Relaxed structures: Fd-3m HfW2(110) on P21/c Pt5Se4(001)

3 cells of HfW2(110) on 4 of Pt5Se4(001), with [1-1-2] along [010]; the film is strained by +0.9% and +0.2% in the plane and −0.2% along its normal. The learned potential PET-MAD placed the film on the substrate, for up to three pairs of terminations. DFT then relaxed up to 6 Å on each side of the interface, with the rest of the substrate held and the rest of the film rigid, and the same atoms of each slab alone.

The interface (30 Hf, 60 Pt, 48 Se and 60 W atoms), relaxed in r2SCAN+rVV10:
198
Lattice="9.2729 0 0 0 13.205 0 0 0 40.96" pbc="T T F"
Pt 0.763 4.37 6.798
Pt 5.399 4.37 6.798
Se 2.159 6.333 6.8
Se 6.795 6.333 6.8
Pt 0.763 10.973 6.798
Pt 5.399 10.973 6.798
Se 2.159 12.936 6.8
Se 6.795 12.936 6.8
Se 3.998 2.389 6.896
Se 8.634 2.389 6.896
Se 3.998 8.992 6.896
Se 8.634 8.992 6.896
Pt 0.773 1.091 8.446
Pt 5.41 1.091 8.446
Pt 0.773 7.694 8.446
Pt 5.41 7.694 8.446
Pt 2.365 3.248 8.518
Pt 7.001 3.248 8.518
Pt 3.806 5.492 8.48
Pt 8.442 5.492 8.48
Pt 2.365 9.85 8.518
Pt 7.001 9.85 8.518
Pt 3.806 12.094 8.48
Pt 8.442 12.094 8.48
Se 2.468 0.222 10.031
Se 7.104 0.222 10.031
Se 0.612 4.181 10.032
Se 5.248 4.181 10.032
Se 2.468 6.825 10.031
Se 7.104 6.825 10.031
Se 0.612 10.784 10.032
Se 5.248 10.784 10.032
Pt 3.884 2.177 10.357
Pt 8.521 2.177 10.357
Pt 3.884 8.779 10.357
Pt 8.521 8.779 10.357
Pt 1.563 5.485 12.043
Pt 6.199 5.485 12.043
Pt 1.563 12.088 12.043
Pt 6.199 12.088 12.043
Se 0.176 0.87 12.354
Se 4.813 0.87 12.354
Se 2.943 3.504 12.42
Se 7.58 3.504 12.42
Se 0.176 7.473 12.354
Se 4.813 7.473 12.354
Se 2.943 10.106 12.42
Se 7.58 10.106 12.42
Pt 0 4.396 13.938
Pt 4.636 4.396 13.938
Pt 3.096 6.58 13.915
Pt 7.732 6.58 13.915
Pt 0 10.998 13.938
Pt 4.636 10.998 13.938
Pt 3.096 13.183 13.915
Pt 7.732 13.183 13.915
Pt 1.541 2.211 13.96
Pt 6.177 2.211 13.96
Pt 1.541 8.814 13.96
Pt 6.177 8.814 13.96
Se 4.46 1.319 15.522
Se 9.097 1.319 15.522
Se 1.693 5.288 15.456
Se 6.33 5.288 15.456
Se 4.46 7.922 15.522
Se 9.097 7.922 15.522
Se 1.693 11.89 15.456
Se 6.33 11.89 15.456
Pt 3.074 3.307 15.833
Pt 7.71 3.307 15.833
Pt 3.074 9.909 15.833
Pt 7.71 9.909 15.833
Pt 0.753 6.6 17.483
Pt 5.392 6.576 17.472
Pt 0.742 13.159 17.493
Pt 5.369 13.172 17.481
Se 2.19 1.894 17.832
Se 6.786 1.96 17.797
Se 2.198 8.538 17.84
Se 8.789 11.084 17.848
Se 4.006 4.61 17.874
Se 8.664 4.622 17.876
Se 6.74 8.576 17.888
Se 3.988 11.227 18.042
Pt 7.087 12.033 19.197
Pt 0.843 3.297 19.294
Pt 6.936 5.552 19.349
Pt 3.901 1.077 19.413
Pt 8.49 1.104 19.381
Pt 5.392 3.336 19.384
Pt 2.355 5.538 19.369
Pt 3.976 7.686 19.392
Pt 8.492 7.716 19.388
Pt 0.858 9.856 19.504
Pt 2.231 12.169 19.481
Pt 5.428 9.996 19.61
Se 5.797 0.069 20.806
Se 0.7 6.524 20.921
Se 7.107 2.651 21.111
Pt 8.632 4.518 21.069
Se 2.655 9.065 21.06
Se 0.489 13.089 21.125
Se 5.317 6.409 21.165
Se 2.342 2.439 21.321
Pt 3.871 4.417 21.321
Se 6.968 8.978 21.344
Pt 8.434 10.981 21.309
Pt 3.649 12.505 21.677
W 4.739 2.056 22.181
W 2.939 6.753 22.2
W 1.601 10.989 22.214
W 0.049 2.127 22.262
W 7.596 6.718 22.257
W 5.945 11.076 22.267
W 0.704 6.639 23.616
W 5.412 0.028 23.7
Hf 2.273 0.564 23.689
W 6.937 2.241 23.694
Hf 2.249 3.933 23.66
W 8.418 4.436 23.661
Hf 5.369 4.94 23.677
Hf 5.3 8.291 23.687
W 2.257 8.831 23.666
Hf 8.499 9.389 23.696
Hf 8.411 12.677 23.68
W 3.811 10.975 23.77
W 4.573 2.229 24.936
W 9.259 2.222 24.938
W 3.027 6.606 24.936
W 7.651 6.646 24.936
W 1.472 11.033 24.956
W 6.146 11.015 24.971
W 0.717 0.027 26.296
Hf 6.905 0.582 26.312
W 2.272 2.223 26.284
Hf 6.896 3.877 26.303
W 3.81 4.421 26.265
Hf 0.713 4.983 26.29
W 5.341 6.629 26.281
Hf 0.717 8.263 26.3
W 6.898 8.825 26.29
Hf 3.802 9.358 26.32
W 8.45 11.032 26.295
Hf 3.814 12.682 26.306
W 4.581 2.225 27.632
W 9.218 2.223 27.631
W 3.036 6.625 27.631
W 7.672 6.626 27.632
W 1.49 11.028 27.632
W 6.127 11.026 27.631
W 5.354 0.023 28.964
Hf 2.264 0.574 28.965
W 6.9 2.224 28.965
Hf 2.264 3.875 28.965
W 8.445 4.425 28.964
Hf 5.355 4.975 28.965
W 0.718 6.626 28.965
Hf 5.354 8.277 28.965
W 2.263 8.826 28.964
Hf 8.446 9.377 28.965
W 3.809 11.027 28.965
Hf 8.445 12.678 28.965
W 4.578 2.226 30.28
W 9.225 2.219 30.278
W 3.043 6.621 30.278
W 7.669 6.628 30.28
W 1.487 11.03 30.28
W 6.134 11.023 30.278
W 0.721 0.021 31.641
Hf 6.876 0.591 31.636
W 2.265 2.223 31.642
Hf 6.928 3.855 31.636
W 3.812 4.423 31.641
Hf 0.694 4.992 31.636
W 5.356 6.625 31.642
Hf 0.746 8.257 31.636
W 6.902 8.825 31.641
Hf 3.785 9.394 31.636
W 8.447 11.026 31.642
Hf 3.837 12.658 31.636
W 4.585 2.227 33.033
W 9.226 2.216 33.028
W 3.044 6.617 33.028
W 7.676 6.629 33.033
W 1.494 11.031 33.033
W 6.135 11.019 33.028
Hf 2.319 0.54 34.099
Hf 2.22 3.904 34.097
Hf 5.41 4.942 34.099
Hf 5.311 8.306 34.097
Hf 8.501 9.343 34.099
Hf 8.402 12.707 34.097
W 5.355 0.021 34.166
W 6.906 2.229 34.179
W 8.446 4.423 34.166
W 0.724 6.631 34.179
W 2.264 8.825 34.166
W 3.815 11.032 34.179

The strained slab of Fd-3m HfW2(110) alone (30 Hf and 60 W atoms), relaxed in r2SCAN+rVV10:
90
Lattice="9.2729 0 0 0 13.205 0 0 0 25.6" pbc="T T F"
W 0.024 2.179 6.954
W 4.487 2.268 6.955
W 3.115 6.58 6.954
W 7.578 6.67 6.955
W 6.206 10.982 6.954
W 1.396 11.072 6.955
W 5.347 0.023 8.036
W 6.892 2.224 8.041
W 8.438 4.424 8.036
W 0.71 6.625 8.041
W 2.256 8.826 8.036
W 3.801 11.027 8.041
Hf 2.248 0.577 8.173
Hf 2.263 3.869 8.173
Hf 5.339 4.979 8.173
Hf 5.354 8.271 8.173
Hf 8.43 9.38 8.173
Hf 8.445 12.673 8.173
W 4.574 2.224 9.421
W 9.21 2.223 9.421
W 3.028 6.625 9.421
W 7.665 6.625 9.421
W 1.483 11.027 9.421
W 6.119 11.026 9.421
W 0.71 0.022 10.79
Hf 6.887 0.575 10.751
W 2.255 2.223 10.794
Hf 6.897 3.872 10.751
W 3.801 4.424 10.79
Hf 0.705 4.977 10.751
W 5.346 6.625 10.794
Hf 0.715 8.274 10.751
W 6.892 8.826 10.79
Hf 3.796 9.379 10.751
W 8.437 11.027 10.794
Hf 3.806 12.675 10.751
W 4.574 2.224 12.1
W 9.21 2.222 12.099
W 3.028 6.624 12.099
W 7.665 6.626 12.1
W 1.483 11.027 12.1
W 6.119 11.026 12.099
W 5.347 0.022 13.432
Hf 2.256 0.573 13.433
W 6.892 2.223 13.432
Hf 2.256 3.875 13.433
W 8.438 4.424 13.432
Hf 5.347 4.975 13.433
W 0.71 6.625 13.432
Hf 5.347 8.276 13.433
W 2.256 8.826 13.432
Hf 8.438 9.377 13.433
W 3.801 11.027 13.432
Hf 8.438 12.678 13.433
W 4.571 2.225 14.748
W 9.217 2.219 14.745
W 3.035 6.62 14.745
W 7.661 6.627 14.748
W 1.48 11.029 14.748
W 6.126 11.022 14.745
W 0.713 0.021 16.109
Hf 6.868 0.59 16.104
W 2.257 2.222 16.109
Hf 6.921 3.854 16.103
W 3.804 4.422 16.109
Hf 0.686 4.992 16.104
W 5.348 6.624 16.109
Hf 0.739 8.256 16.103
W 6.895 8.824 16.109
Hf 3.777 9.393 16.104
W 8.439 11.026 16.109
Hf 3.83 12.658 16.103
W 4.578 2.227 17.501
W 9.218 2.215 17.495
W 3.036 6.617 17.495
W 7.669 6.628 17.501
W 1.487 11.03 17.501
W 6.127 11.018 17.495
W 5.347 0.021 18.634
Hf 2.311 0.539 18.567
W 6.899 2.228 18.646
Hf 2.213 3.904 18.565
W 8.438 4.422 18.634
Hf 5.402 4.941 18.567
W 0.717 6.63 18.646
Hf 5.304 8.305 18.565
W 2.256 8.824 18.634
Hf 8.493 9.343 18.567
W 3.808 11.032 18.646
Hf 8.395 12.707 18.565

The interface (30 Hf, 60 Pt, 48 Se and 60 W atoms), relaxed in r2SCAN+rVV10:
198
Lattice="9.2729 0 0 0 13.205 0 0 0 43.2" pbc="T T F"
Pt 0.763 4.37 7.464
Pt 5.399 4.37 7.464
Se 2.159 6.333 7.466
Se 6.795 6.333 7.466
Pt 0.763 10.973 7.464
Pt 5.399 10.973 7.464
Se 2.159 12.936 7.466
Se 6.795 12.936 7.466
Se 3.998 2.389 7.561
Se 8.634 2.389 7.561
Se 3.998 8.992 7.561
Se 8.634 8.992 7.561
Pt 0.773 1.091 9.111
Pt 5.41 1.091 9.111
Pt 3.806 5.492 9.146
Pt 8.442 5.492 9.146
Pt 0.773 7.694 9.111
Pt 5.41 7.694 9.111
Pt 3.806 12.094 9.146
Pt 8.442 12.094 9.146
Pt 2.365 3.248 9.183
Pt 7.001 3.248 9.183
Pt 2.365 9.85 9.183
Pt 7.001 9.85 9.183
Se 2.468 0.222 10.697
Se 7.104 0.222 10.697
Se 0.612 4.181 10.697
Se 5.248 4.181 10.697
Se 2.468 6.825 10.697
Se 7.104 6.825 10.697
Se 0.612 10.784 10.697
Se 5.248 10.784 10.697
Pt 3.884 2.177 11.022
Pt 8.521 2.177 11.022
Pt 3.884 8.779 11.022
Pt 8.521 8.779 11.022
Pt 1.563 5.485 12.708
Pt 6.199 5.485 12.708
Pt 1.563 12.088 12.708
Pt 6.199 12.088 12.708
Se 0.176 0.87 13.019
Se 4.813 0.87 13.019
Se 0.176 7.473 13.019
Se 4.813 7.473 13.019
Se 2.943 3.504 13.085
Se 7.58 3.504 13.085
Se 2.943 10.106 13.085
Se 7.58 10.106 13.085
Pt 1.541 2.211 14.626
Pt 6.177 2.211 14.626
Pt 0 4.396 14.603
Pt 4.636 4.396 14.603
Pt 3.096 6.58 14.581
Pt 7.732 6.58 14.581
Pt 1.541 8.814 14.626
Pt 6.177 8.814 14.626
Pt 0 10.998 14.603
Pt 4.636 10.998 14.603
Pt 3.096 13.183 14.581
Pt 7.732 13.183 14.581
Se 1.693 5.288 16.121
Se 6.33 5.288 16.121
Se 1.693 11.89 16.121
Se 6.33 11.89 16.121
Se 4.46 1.319 16.188
Se 9.097 1.319 16.188
Se 4.46 7.922 16.188
Se 9.097 7.922 16.188
Pt 3.074 3.307 16.498
Pt 7.71 3.307 16.498
Pt 3.074 9.909 16.498
Pt 7.71 9.909 16.498
Pt 0.742 6.583 18.108
Pt 5.339 13.193 18.116
Pt 0.774 0.019 18.165
Pt 5.376 6.618 18.192
Se 6.802 1.902 18.476
Se 8.622 4.618 18.484
Se 2.048 8.591 18.45
Se 3.977 11.225 18.537
Se 2.239 1.956 18.553
Se 4.062 4.601 18.617
Se 6.793 8.573 18.589
Se 8.63 11.255 18.569
Pt 8.553 1.107 20.047
Pt 0.769 3.348 19.95
Pt 2.313 5.534 20.015
Pt 6.916 5.496 20.046
Pt 8.502 7.635 20.046
Pt 3.734 7.775 19.972
Pt 6.868 12.088 19.974
Pt 2.322 12.161 20.047
Pt 3.895 1.059 20.139
Pt 5.508 3.264 20.11
Pt 5.329 9.926 20.073
Pt 0.756 10.009 20.101
Se 1.234 0.56 21.629
Se 0.64 6.406 21.706
Se 5.241 12.953 21.756
Se 7.179 2.293 21.881
Pt 8.52 4.332 21.899
Se 5.274 7.976 21.938
Se 2.253 8.909 21.85
Se 2.456 3.605 21.996
Pt 3.801 10.98 21.959
Pt 5.262 5.005 22.085
Pt 8.258 12.443 22.115
Se 8.14 9.31 22.171
W 7.374 6.699 22.548
W 4.606 2.373 22.572
W 1.226 11.121 22.675
W 0.538 0.069 24.138
Hf 6.739 0.537 24.097
W 2.053 2.187 24.072
Hf 6.71 3.967 24.137
Hf 0.505 8.275 24.125
Hf 3.554 12.713 24.127
W 3.602 4.476 24.158
Hf 0.539 4.96 24.184
W 5.083 6.64 24.186
W 6.603 8.849 24.187
Hf 3.612 9.387 24.22
W 8.157 10.995 24.221
W 4.395 2.241 25.299
W 9.055 2.21 25.393
W 2.826 6.625 25.419
W 7.449 6.65 25.364
W 1.254 11.032 25.36
W 5.908 11.042 25.422
W 5.151 0.037 26.702
Hf 2.055 0.583 26.729
W 6.705 2.226 26.686
Hf 2.074 3.854 26.73
W 8.245 4.43 26.711
Hf 5.151 4.979 26.74
W 0.503 6.628 26.714
W 2.04 8.833 26.724
Hf 8.227 9.369 26.739
W 3.588 11.044 26.72
Hf 8.24 12.673 26.741
Hf 5.146 8.268 26.765
W 4.385 2.221 28.038
W 9.015 2.22 28.062
W 2.821 6.622 28.082
W 7.47 6.62 28.062
W 1.283 11.025 28.056
W 5.912 11.03 28.08
W 0.513 0.018 29.395
Hf 6.696 0.569 29.396
W 2.059 2.219 29.395
Hf 6.696 3.871 29.396
W 3.604 4.42 29.395
Hf 0.514 4.971 29.396
W 5.15 6.621 29.395
Hf 0.513 8.272 29.396
W 6.695 8.822 29.395
Hf 3.605 9.373 29.396
W 8.241 11.023 29.395
Hf 3.604 12.674 29.396
W 4.384 2.213 30.707
W 9.021 2.213 30.721
W 2.839 6.615 30.721
W 7.475 6.615 30.707
W 1.293 11.017 30.707
W 5.93 11.017 30.721
W 6.726 2.213 32.05
W 8.256 4.393 32.049
W 0.544 6.615 32.05
W 2.074 8.795 32.049
W 3.635 11.017 32.05
W 5.165 13.196 32.049
Hf 2.032 0.586 32.074
Hf 2.062 3.867 32.099
Hf 5.123 4.988 32.074
Hf 5.153 8.269 32.099
Hf 8.214 9.389 32.074
Hf 8.244 12.67 32.099
W 4.386 2.208 33.332
W 7.477 6.61 33.332
W 1.295 11.012 33.332
W 9.022 2.217 33.513
W 2.84 6.619 33.513
W 5.931 11.021 33.513
Hf 6.641 0.613 34.598
Hf 6.631 3.918 34.609
Hf 0.459 5.015 34.598
Hf 0.449 8.319 34.609
Hf 3.55 9.416 34.598
Hf 3.54 12.721 34.609
W 0.52 0.039 34.706
W 2.036 2.21 34.721
W 3.611 4.441 34.706
W 5.127 6.612 34.721
W 6.702 8.843 34.706
W 8.218 11.014 34.721
W 4.401 2.199 35.787
W 7.492 6.6 35.787
W 1.31 11.002 35.787

The strained slab of Fd-3m HfW2(110) alone (30 Hf and 60 W atoms), relaxed in r2SCAN+rVV10:
90
Lattice="9.2729 0 0 0 13.205 0 0 0 25.92" pbc="T T F"
W 4.357 2.097 6.536
W 7.448 6.499 6.536
W 1.266 10.901 6.536
W 1.999 2.124 7.636
W 3.558 4.343 7.64
W 5.09 6.526 7.636
W 6.649 8.745 7.64
W 8.181 10.928 7.636
W 0.466 13.147 7.64
Hf 6.614 0.501 7.729
Hf 6.582 3.821 7.744
Hf 0.433 4.903 7.729
Hf 0.4 8.223 7.744
Hf 3.524 9.304 7.729
Hf 3.49 12.625 7.744
W 9.008 2.101 8.887
W 2.826 6.503 8.887
W 5.917 10.905 8.887
W 4.322 2.133 9.005
W 7.413 6.535 9.005
W 1.231 10.936 9.005
Hf 2.002 0.484 10.296
W 6.668 2.118 10.3
Hf 2.017 3.774 10.27
W 8.207 4.316 10.298
Hf 5.093 4.885 10.296
W 0.487 6.519 10.3
Hf 5.108 8.176 10.27
W 2.025 8.718 10.298
Hf 8.184 9.287 10.296
W 3.578 10.921 10.3
Hf 8.199 12.578 10.27
W 5.116 13.12 10.298
W 4.339 2.123 11.645
W 8.98 2.117 11.623
W 2.798 6.518 11.623
W 7.43 6.525 11.645
W 1.248 10.927 11.645
W 5.889 10.92 11.623
Hf 6.66 0.468 12.962
W 2.023 2.119 12.962
Hf 6.66 3.77 12.963
W 3.569 4.319 12.961
Hf 0.478 4.87 12.962
W 5.114 6.52 12.962
Hf 0.478 8.171 12.963
W 6.66 8.721 12.961
Hf 3.569 9.272 12.962
W 8.205 10.922 12.962
Hf 3.569 12.573 12.963
W 0.478 13.123 12.961
W 4.349 2.113 14.274
W 8.986 2.112 14.287
W 2.804 6.514 14.287
W 7.44 6.514 14.274
W 1.258 10.916 14.274
W 5.894 10.916 14.287
Hf 1.997 0.485 15.64
W 6.691 2.112 15.617
W 8.221 4.292 15.616
Hf 5.088 4.887 15.64
W 0.509 6.514 15.617
W 2.039 8.694 15.616
Hf 8.179 9.289 15.64
W 3.6 10.916 15.617
W 5.13 13.096 15.616
Hf 2.026 3.766 15.665
Hf 5.117 8.168 15.665
Hf 8.208 12.569 15.665
W 4.351 2.108 16.899
W 7.442 6.509 16.899
W 1.26 10.911 16.899
W 8.986 2.116 17.08
W 2.805 6.518 17.08
W 5.896 10.92 17.08
Hf 6.605 0.512 18.164
Hf 6.596 3.817 18.176
Hf 0.423 4.914 18.164
Hf 0.414 8.219 18.176
Hf 3.514 9.316 18.164
Hf 3.505 12.62 18.176
W 2.001 2.11 18.288
W 3.575 4.34 18.272
W 5.092 6.511 18.288
W 6.666 8.742 18.272
W 8.183 10.913 18.288
W 0.484 13.144 18.272
W 4.366 2.098 19.354
W 7.457 6.499 19.354
W 1.275 10.901 19.354

The interface (30 Hf, 60 Pt, 48 Se and 60 W atoms), relaxed in r2SCAN+rVV10:
198
Lattice="9.2729 0 0 0 13.205 0 0 0 43.2" pbc="T T F"
Pt 0.763 4.37 7.501
Pt 5.399 4.37 7.501
Se 2.159 6.333 7.503
Se 6.795 6.333 7.503
Pt 0.763 10.973 7.501
Pt 5.399 10.973 7.501
Se 2.159 12.936 7.503
Se 6.795 12.936 7.503
Se 3.998 2.389 7.598
Se 8.634 2.389 7.598
Se 3.998 8.992 7.598
Se 8.634 8.992 7.598
Pt 0.773 1.091 9.148
Pt 5.41 1.091 9.148
Pt 0.773 7.694 9.148
Pt 5.41 7.694 9.148
Pt 2.365 3.248 9.22
Pt 7.001 3.248 9.22
Pt 3.806 5.492 9.183
Pt 8.442 5.492 9.183
Pt 2.365 9.85 9.22
Pt 7.001 9.85 9.22
Pt 3.806 12.094 9.183
Pt 8.442 12.094 9.183
Se 2.468 0.222 10.734
Se 7.104 0.222 10.734
Se 0.612 4.181 10.734
Se 5.248 4.181 10.734
Se 2.468 6.825 10.734
Se 7.104 6.825 10.734
Se 0.612 10.784 10.734
Se 5.248 10.784 10.734
Pt 3.884 2.177 11.059
Pt 8.521 2.177 11.059
Pt 3.884 8.779 11.059
Pt 8.521 8.779 11.059
Pt 1.563 5.485 12.745
Pt 6.199 5.485 12.745
Pt 1.563 12.088 12.745
Pt 6.199 12.088 12.745
Se 0.176 0.87 13.056
Se 4.813 0.87 13.056
Se 2.943 3.504 13.122
Se 7.58 3.504 13.122
Se 0.176 7.473 13.056
Se 4.813 7.473 13.056
Se 2.943 10.106 13.122
Se 7.58 10.106 13.122
Pt 0 4.396 14.64
Pt 4.636 4.396 14.64
Pt 3.096 6.58 14.618
Pt 7.732 6.58 14.618
Pt 0 10.998 14.64
Pt 4.636 10.998 14.64
Pt 3.096 13.183 14.618
Pt 7.732 13.183 14.618
Pt 1.541 2.211 14.663
Pt 6.177 2.211 14.663
Pt 1.541 8.814 14.663
Pt 6.177 8.814 14.663
Se 4.46 1.319 16.225
Se 9.097 1.319 16.225
Se 1.693 5.288 16.158
Se 6.33 5.288 16.158
Se 4.46 7.922 16.225
Se 9.097 7.922 16.225
Se 1.693 11.89 16.158
Se 6.33 11.89 16.158
Pt 3.074 3.307 16.535
Pt 7.71 3.307 16.535
Pt 3.074 9.909 16.535
Pt 7.71 9.909 16.535
Pt 0.72 0.018 18.213
Pt 5.381 0.06 18.162
Pt 0.833 6.595 18.225
Pt 5.392 6.568 18.238
Se 6.774 2.039 18.544
Se 2.023 2.073 18.52
Se 6.772 8.563 18.46
Se 8.652 4.668 18.624
Se 2.199 8.58 18.553
Se 8.68 11.196 18.573
Se 3.986 11.29 18.56
Se 4.021 4.594 18.671
Pt 3.789 1.202 19.984
Pt 8.528 7.72 20.004
Pt 5.44 9.977 19.999
Pt 6.965 12.162 19.989
Pt 8.503 1.114 20.082
Pt 3.885 7.738 20.116
Pt 0.821 9.955 20.111
Pt 2.315 12.172 20.089
Pt 0.718 3.43 20.222
Pt 2.371 5.527 20.194
Pt 6.998 5.527 20.164
Pt 5.432 3.378 20.256
Se 5.36 0.101 21.481
Se 0.68 6.54 21.624
Se 7.073 8.912 21.626
Se 5.249 6.421 21.657
Se 0.559 12.953 21.715
Se 2.424 2.475 21.768
Se 7.305 2.539 21.751
Se 2.649 9.264 21.884
Pt 8.385 10.901 21.895
Pt 4.12 11.301 21.879
Pt 8.579 4.532 22.344
Pt 3.972 4.474 22.369
Hf 0.191 1.778 23.923
W 1.675 4.49 23.942
Hf 3.163 7.2 23.92
W 4.766 0.077 23.957
Hf 6.387 6.152 24.03
W 0.124 6.704 24.049
W 7.845 8.905 24.009
W 6.294 11.107 23.958
W 3.262 2.26 24.082
Hf 6.233 2.839 24.07
Hf 3.242 10.541 24.208
Hf 0.117 11.658 24.173
W 7.048 0.062 25.238
W 3.982 4.495 25.244
W 8.633 4.486 25.234
W 5.572 8.918 25.244
W 2.475 0.096 25.299
W 0.873 8.88 25.297
W 7.862 2.292 26.549
W 0.126 0.116 26.586
Hf 4.775 1.738 26.631
Hf 1.687 2.862 26.572
W 6.316 4.496 26.587
Hf 1.664 6.122 26.571
W 4.764 6.689 26.55
Hf 7.854 7.242 26.624
W 3.221 8.864 26.591
Hf 7.834 10.545 26.616
W 1.672 11.096 26.625
Hf 4.796 11.648 26.624
W 2.447 0.098 27.945
W 7.09 0.093 27.928
W 3.996 4.496 27.936
W 8.634 4.487 27.933
W 0.903 8.886 27.941
W 5.537 8.892 27.928
W 4.767 0.091 29.265
Hf 0.131 1.741 29.265
W 3.222 2.292 29.265
Hf 6.313 2.841 29.266
W 1.676 4.492 29.265
Hf 6.313 6.143 29.265
W 0.131 6.693 29.265
Hf 3.222 7.243 29.266
W 7.858 8.894 29.265
Hf 3.222 10.544 29.265
W 6.313 11.095 29.265
Hf 0.131 11.645 29.266
W 2.449 0.092 30.598
W 7.085 0.09 30.599
W 3.994 4.492 30.599
W 8.631 4.494 30.598
W 0.903 8.893 30.599
W 5.54 8.895 30.598
W 0.132 0.091 31.91
W 7.859 2.291 31.909
W 6.314 4.492 31.91
W 4.768 6.693 31.909
W 3.223 8.894 31.91
W 1.677 11.095 31.909
Hf 4.764 1.739 31.977
Hf 1.681 2.842 31.975
Hf 1.673 6.141 31.977
Hf 7.863 7.244 31.975
Hf 7.855 10.543 31.977
Hf 4.772 11.646 31.975
W 2.442 0.08 33.28
W 7.096 0.1 33.282
W 4.005 4.502 33.282
W 8.623 4.481 33.28
W 0.914 8.903 33.282
W 5.532 8.883 33.28
Hf 0.143 1.744 34.538
Hf 6.307 2.834 34.543
Hf 6.325 6.146 34.538
Hf 3.216 7.236 34.543
Hf 3.234 10.547 34.538
Hf 0.125 11.637 34.543
W 4.765 0.089 34.691
W 3.226 2.296 34.68
W 1.675 4.491 34.691
W 0.135 6.698 34.68
W 7.856 8.893 34.691
W 6.317 11.1 34.68
W 2.335 0.013 35.739
W 7.207 0.168 35.743
W 8.517 4.415 35.739
W 4.116 4.57 35.743
W 5.426 8.816 35.739
W 1.025 8.972 35.743

The strained slab of Fd-3m HfW2(110) alone (30 Hf and 60 W atoms), relaxed in r2SCAN+rVV10:
90
Lattice="9.2729 0 0 0 13.205 0 0 0 25.6" pbc="T T F"
W 4.769 0.102 6.943
W 1.679 4.503 6.943
W 7.86 8.905 6.943
Hf 0.194 1.802 7.017
W 3.225 2.303 6.956
Hf 6.254 2.803 7.017
Hf 6.376 6.204 7.017
W 0.134 6.705 6.956
Hf 3.163 7.204 7.017
Hf 3.285 10.606 7.017
W 6.316 11.106 6.956
Hf 0.072 11.606 7.017
W 2.47 0.11 8.146
W 7.07 0.094 8.146
W 3.979 4.496 8.146
W 8.652 4.511 8.146
W 0.888 8.898 8.146
W 5.561 8.913 8.146
W 0.133 0.102 9.49
Hf 4.75 1.737 9.507
W 7.861 2.303 9.49
Hf 1.698 2.869 9.506
W 6.315 4.504 9.49
Hf 1.659 6.138 9.507
W 4.77 6.704 9.49
Hf 7.88 7.271 9.506
W 3.224 8.905 9.49
Hf 7.841 10.54 9.507
W 1.679 11.106 9.49
Hf 4.789 11.672 9.506
W 2.445 0.101 10.852
W 7.094 0.103 10.852
W 4.003 4.505 10.852
W 8.627 4.503 10.852
W 0.912 8.906 10.852
W 5.536 8.905 10.852
W 4.769 0.102 12.169
Hf 0.134 1.753 12.169
W 3.224 2.303 12.168
Hf 6.315 2.853 12.169
W 1.678 4.504 12.169
Hf 6.316 6.154 12.169
W 0.133 6.705 12.168
Hf 3.224 7.255 12.169
W 7.86 8.906 12.169
Hf 3.224 10.556 12.169
W 6.315 11.107 12.168
Hf 0.133 11.656 12.169
W 2.451 0.103 13.502
W 7.088 0.102 13.502
W 3.997 4.503 13.502
W 8.633 4.505 13.502
W 0.906 8.905 13.502
W 5.542 8.907 13.502
W 0.134 0.102 14.814
W 7.861 2.303 14.813
W 6.316 4.504 14.814
W 4.77 6.704 14.813
W 3.225 8.905 14.814
W 1.679 11.106 14.813
Hf 4.766 1.751 14.881
Hf 1.683 2.854 14.879
Hf 1.675 6.153 14.881
Hf 7.865 7.255 14.879
Hf 7.857 10.554 14.881
Hf 4.774 11.657 14.879
W 2.444 0.091 16.183
W 7.098 0.112 16.186
W 4.007 4.513 16.186
W 8.626 4.493 16.183
W 0.916 8.915 16.186
W 5.535 8.895 16.183
Hf 0.145 1.755 17.442
Hf 6.31 2.845 17.447
Hf 6.327 6.157 17.442
Hf 3.219 7.247 17.447
Hf 3.236 10.559 17.442
Hf 0.128 11.649 17.447
W 4.768 0.101 17.595
W 3.228 2.308 17.584
W 1.677 4.503 17.595
W 0.138 6.709 17.584
W 7.859 8.904 17.595
W 6.319 11.111 17.584
W 2.337 0.025 18.643
W 7.209 0.18 18.647
W 8.519 4.426 18.643
W 4.118 4.582 18.647
W 5.428 8.828 18.643
W 1.027 8.983 18.647
